Relaxed structures: FeAuSb4

Biaxial strain was applied to FeAuSb4 in the (001) plane. Positive strain is tensile. Indices refer to the conventional cell of the ordered crystal (P2/m). The atoms and the rest of the lattice relaxed, so that the only stress is the imposed one.

FeAuSb4 (P2/m), relaxed in WC (SIESTA):
{"group": "P2/m", "cell": {"a": 5.498, "b": 3.815, "c": 6.531, "beta": 90.0}, "sites": [["Au", "1h", 0.5, 0.5, 0.5], ["Fe", "1a", 0, 0, 0], ["Sb", "2m", 0.1842, 0, 0.3432], ["Sb", "2n", 0.2756, 0.5, 0.8818]]}

FeAuSb4 (P2/m), -3% biaxial strain in the (001) plane, relaxed in r2SCAN (VASP):
{"group": "P2/m", "cell": {"a": 5.217, "b": 3.798, "c": 6.632, "beta": 90.09}, "sites": [["Au", "1h", 0.5, 0.5, 0.5], ["Fe", "1a", 0, 0, 0], ["Sb", "2m", 0.184, 0, 0.6605], ["Sb", "2n", 0.2741, 0.5, 0.1202]]}

FeAuSb4 (P2/m), -3% biaxial strain in the (001) plane, relaxed in PBEsol (VASP):
{"group": "P2/m", "cell": {"a": 5.18, "b": 3.76, "c": 6.613, "beta": 90.47}, "sites": [["Au", "1h", 0.5, 0.5, 0.5], ["Fe", "1a", 0, 0, 0], ["Sb", "2m", 0.1847, 0, 0.6623], ["Sb", "2n", 0.2753, 0.5, 0.1216]]}

FeAuSb4 (P2/m), -3% biaxial strain in the (001) plane, relaxed in WC (SIESTA):
{"group": "P2/m", "cell": {"a": 5.33, "b": 3.703, "c": 6.654, "beta": 90.53}, "sites": [["Au", "1h", 0.5, 0.5, 0.5], ["Fe", "1a", 0, 0, 0], ["Sb", "2m", 0.18, 0, 0.6608], ["Sb", "2n", 0.2809, 0.5, 0.1213]]}

FeAuSb4 (P2/m), -1.5% biaxial strain in the (001) plane, relaxed in r2SCAN (VASP):
{"group": "P2/m", "cell": {"a": 5.298, "b": 3.857, "c": 6.581, "beta": 90.16}, "sites": [["Au", "1h", 0.5, 0.5, 0.5], ["Fe", "1a", 0, 0, 0], ["Sb", "2m", 0.1856, 0, 0.3411], ["Sb", "2n", 0.2718, 0.5, 0.8811]]}

FeAuSb4 (P2/m), -1.5% biaxial strain in the (001) plane, relaxed in PBEsol (VASP):
{"group": "P2/m", "cell": {"a": 5.26, "b": 3.818, "c": 6.555, "beta": 90.17}, "sites": [["Au", "1h", 0.5, 0.5, 0.5], ["Fe", "1a", 0, 0, 0], ["Sb", "2m", 0.1866, 0, 0.6604], ["Sb", "2n", 0.2725, 0.5, 0.1201]]}

FeAuSb4 (P2/m), -1.5% biaxial strain in the (001) plane, relaxed in WC (SIESTA):
{"group": "P2/m", "cell": {"a": 5.413, "b": 3.761, "c": 6.589, "beta": 90.23}, "sites": [["Au", "1h", 0.5, 0.5, 0.5], ["Fe", "1a", 0, 0, 0], ["Sb", "2m", 0.1821, 0, 0.6588], ["Sb", "2n", 0.2781, 0.5, 0.1198]]}

FeAuSb4 (P2/m), +1.5% biaxial strain in the (001) plane, relaxed in r2SCAN (VASP):
{"group": "P2/m", "cell": {"a": 5.459, "b": 3.974, "c": 6.489, "beta": 90.54}, "sites": [["Au", "1h", 0.5, 0.5, 0.5], ["Fe", "1a", 0, 0, 0], ["Sb", "2m", 0.1884, 0, 0.3443], ["Sb", "2n", 0.2678, 0.5, 0.8839]]}

FeAuSb4 (P2/m), +1.5% biaxial strain in the (001) plane, relaxed in PBEsol (VASP):
{"group": "P2/m", "cell": {"a": 5.421, "b": 3.934, "c": 6.451, "beta": 90.29}, "sites": [["Au", "1h", 0.5, 0.5, 0.5], ["Fe", "1a", 0, 0, 0], ["Sb", "2m", 0.19, 0, 0.3434], ["Sb", "2n", 0.2673, 0.5, 0.8829]]}

FeAuSb4 (P2/m), +1.5% biaxial strain in the (001) plane, relaxed in WC (SIESTA):
{"group": "P2/m", "cell": {"a": 5.578, "b": 3.875, "c": 6.475, "beta": 90.25}, "sites": [["Au", "1h", 0.5, 0.5, 0.5], ["Fe", "1a", 0, 0, 0], ["Sb", "2m", 0.1861, 0, 0.3452], ["Sb", "2n", 0.2727, 0.5, 0.8834]]}

FeAuSb4 (P2/m), +3% biaxial strain in the (001) plane, relaxed in r2SCAN (VASP):
{"group": "P2/m", "cell": {"a": 5.54, "b": 4.033, "c": 6.441, "beta": 90.66}, "sites": [["Au", "1h", 0.5, 0.5, 0.5], ["Fe", "1a", 0, 0, 0], ["Sb", "2m", 0.1896, 0, 0.3459], ["Sb", "2n", 0.266, 0.5, 0.8857]]}

FeAuSb4 (P2/m), +3% biaxial strain in the (001) plane, relaxed in PBEsol (VASP):
{"group": "P2/m", "cell": {"a": 5.501, "b": 3.992, "c": 6.399, "beta": 90.46}, "sites": [["Au", "1h", 0.5, 0.5, 0.5], ["Fe", "1a", 0, 0, 0], ["Sb", "2m", 0.1916, 0, 0.3453], ["Sb", "2n", 0.2649, 0.5, 0.8846]]}

FeAuSb4 (P2/m), +3% biaxial strain in the (001) plane, relaxed in WC (SIESTA):
{"group": "P2/m", "cell": {"a": 5.66, "b": 3.932, "c": 6.416, "beta": 90.42}, "sites": [["Au", "1h", 0.5, 0.5, 0.5], ["Fe", "1a", 0, 0, 0], ["Sb", "2m", 0.1881, 0, 0.3474], ["Sb", "2n", 0.2697, 0.5, 0.8854]]}

FeAuSb4 (P2/m), +3% biaxial strain in the (001) plane, other dimensions held, relaxed in r2SCAN (VASP):
{"group": "P2/m", "cell": {"a": 5.54, "b": 4.033, "c": 6.534, "beta": 90.37}, "sites": [["Au", "1h", 0.5, 0.5, 0.5], ["Fe", "1a", 0, 0, 0], ["Sb", "2m", 0.1885, 0, 0.3443], ["Sb", "2n", 0.2667, 0.5, 0.8853]]}

FeAuSb4 (P2/m), +3% biaxial strain in the (001) plane, other dimensions held, relaxed in PBEsol (VASP):
{"group": "P2/m", "cell": {"a": 5.501, "b": 3.992, "c": 6.502, "beta": 90.08}, "sites": [["Au", "1h", 0.5, 0.5, 0.5], ["Fe", "1a", 0, 0, 0], ["Sb", "2m", 0.1903, 0, 0.3433], ["Sb", "2n", 0.2658, 0.5, 0.8842]]}

FeAuSb4 (P2/m), +3% biaxial strain in the (001) plane, other dimensions held, relaxed in WC (SIESTA):
{"group": "P2/m", "cell": {"a": 5.66, "b": 3.932, "c": 6.531, "beta": 90.02}, "sites": [["Au", "1h", 0.5, 0.5, 0.5], ["Fe", "1a", 0, 0, 0], ["Sb", "2m", 0.1867, 0, 0.3451], ["Sb", "2n", 0.2711, 0.5, 0.8845]]}
